Relaxed crystal structures

NdAsO4 (P6222), relaxed in r2SCAN:
{"group": "P6_222", "cell": {"a": 7.281, "c": 6.641}, "sites": [["Nd", "3c", 0.5, 0, 0], ["As", "3d", 0.5, 0, 0.5], ["O", "12k", 0.4426, 0.1423, 0.3384]]}

NdAuO2 (P63/mmc), relaxed in r2SCAN:
{"group": "P6_3/mmc", "cell": {"a": 3.775, "c": 12.003}, "sites": [["Nd", "2a", 0, 0, 0], ["Au", "2c", "1/3", "2/3", 0.25], ["O", "4f", "1/3", "2/3", 0.0829]]}

NdCuO2 (P63/mmc), relaxed in r2SCAN:
{"group": "P6_3/mmc", "cell": {"a": 3.747, "c": 11.337}, "sites": [["Nd", "2a", 0, 0, 0], ["Cu", "2c", "1/3", "2/3", 0.25], ["O", "4f", "1/3", "2/3", 0.0915]]}

NdPO4 (I41/amd), relaxed in r2SCAN:
{"group": "I4_1/amd", "origin": 2, "cell": {"a": 7.118, "c": 6.215}, "sites": [["Nd", "4a", 0, 0.75, 0.125], ["P", "4b", 0, 0.25, 0.375], ["O", "16h", 0, 0.0791, 0.2221]]}

NdVO4 (I41/amd), relaxed in PBEsol:
{"group": "I4_1/amd", "origin": 2, "cell": {"a": 7.338, "c": 6.39}, "sites": [["Nd", "4a", 0, 0.75, 0.125], ["V", "4b", 0, 0.25, 0.375], ["O", "16h", 0, 0.0703, 0.2048]]}

NdAsO4 (I41/amd), relaxed in PBEsol:
{"group": "I4_1/amd", "origin": 2, "cell": {"a": 7.28, "c": 6.433}, "sites": [["Nd", "4a", 0, 0.75, 0.125], ["As", "4b", 0, 0.25, 0.375], ["O", "16h", 0, 0.0713, 0.2049]]}

NdCrO4 (I41/amd), relaxed in PBEsol:
{"group": "I4_1/amd", "origin": 2, "cell": {"a": 7.31, "c": 6.357}, "sites": [["Nd", "4a", 0, 0.75, 0.125], ["Cr", "4b", 0, 0.25, 0.375], ["O", "16h", 0, 0.0715, 0.2052]]}

NdVO4 (P6222), relaxed in r2SCAN:
{"group": "P6_222", "cell": {"a": 7.339, "c": 6.632}, "sites": [["Nd", "3c", 0.5, 0, 0], ["V", "3d", 0.5, 0, 0.5], ["O", "12k", 0.4436, 0.1457, 0.3396]]}

NdPO4 (C222), relaxed in PBEsol:
{"group": "C222", "cell": {"a": 19.451, "b": 6.258, "c": 7.09}, "sites": [["Nd", "2a", 0, 0, 0], ["Nd", "8l", 0.1578, 0.3568, 0.2484], ["P", "2b", 0, 0.5, 0], ["P", "8l", 0.1612, 0.8586, 0.2485], ["O", "8l", 0.0434, 0.3502, 0.1246], ["O", "8l", 0.1529, 0.7052, 0.4197], ["O", "8l", 0.172, 0.7035, 0.081], ["O", "8l", 0.2204, 0.024, 0.2717], ["O", "8l", 0.0961, -0.0047, 0.2209]]}

NdPO4 (C222), relaxed in r2SCAN:
{"group": "C222", "cell": {"a": 19.504, "b": 6.29, "c": 7.105}, "sites": [["Nd", "2a", 0, 0, 0], ["Nd", "8l", 0.1578, 0.3568, 0.2485], ["P", "2b", 0, 0.5, 0], ["P", "8l", 0.1611, 0.8586, 0.2486], ["O", "8l", 0.0432, 0.3523, 0.1238], ["O", "8l", 0.1531, 0.7071, 0.4189], ["O", "8l", 0.1718, 0.7055, 0.0818], ["O", "8l", 0.2199, 0.022, 0.2713], ["O", "8l", 0.0964, -0.0066, 0.2212]]}
